Relaxed surfaces of Ti2AlN (P63/mmc)

Miller indices refer to the conventional cell with roughly a = 3.0 Å, c = 13.6 Å. A slab's termination, or an adsorbate's site, needn't be the most stable one. Unless it was free, the lattice is the bulk crystal's, which may come from another functional.

A (0001) slab with CO added as an adsorbate (Al6CN6OTi12), relaxed in RPBE with the first 15 atoms held:
26
Lattice="0 5.2179 0 -4.5188 2.6089 0 0 0 26.1747" pbc="T T F"
Al -3.013 1.739 6.095
Al 0 1.739 6.095
Al -1.506 4.348 6.095
Ti -1.506 0.87 8.349
Ti -3.013 3.479 8.349
Ti 0 3.479 8.349
N 0 0 9.534
N -1.506 2.609 9.534
N -3.013 5.218 9.534
Ti -3.013 1.739 10.706
Ti 0 1.739 10.706
Ti -1.506 4.348 10.706
Al -1.506 0.87 12.968
Al -3.013 3.479 12.968
Al 0 3.479 12.968
Ti -3.01 1.743 15.245
Ti -4.514 4.349 15.245
Ti -1.513 4.345 15.191
N -1.496 2.628 16.404
N -2.991 5.218 16.404
N -0.015 5.21 16.385
Ti -0.043 3.524 17.577
Ti -1.488 6.028 17.577
Ti -2.908 3.539 17.661
C -1.577 4.307 18.898
O -0.45 4.958 19.208

A (0001) slab with CO added as an adsorbate (Al6CN6OTi12), relaxed in RPBE with the first 15 atoms held:
26
Lattice="0 5.2179 0 -4.5188 2.6089 0 0 0 26.1747" pbc="T T F"
Al -3.013 1.739 6.095
Al 0 1.739 6.095
Al -1.506 4.348 6.095
Ti -1.506 0.87 8.349
Ti -3.013 3.479 8.349
Ti 0 3.479 8.349
N 0 0 9.534
N -1.506 2.609 9.534
N -3.013 5.218 9.534
Ti -3.013 1.739 10.706
Ti 0 1.739 10.706
Ti -1.506 4.348 10.706
Al -1.506 0.87 12.968
Al -3.013 3.479 12.968
Al 0 3.479 12.968
Ti -2.987 1.743 15.246
Ti -4.503 4.368 15.246
Ti -1.536 4.331 15.259
N 0 0 16.292
N -1.502 2.625 16.448
N -2.997 5.214 16.448
Ti -1.438 0.855 17.539
Ti -4.497 6.154 17.539
Ti -3.102 3.427 17.686
C -4.422 2.665 18.94
O -1.07 4.6 19.09
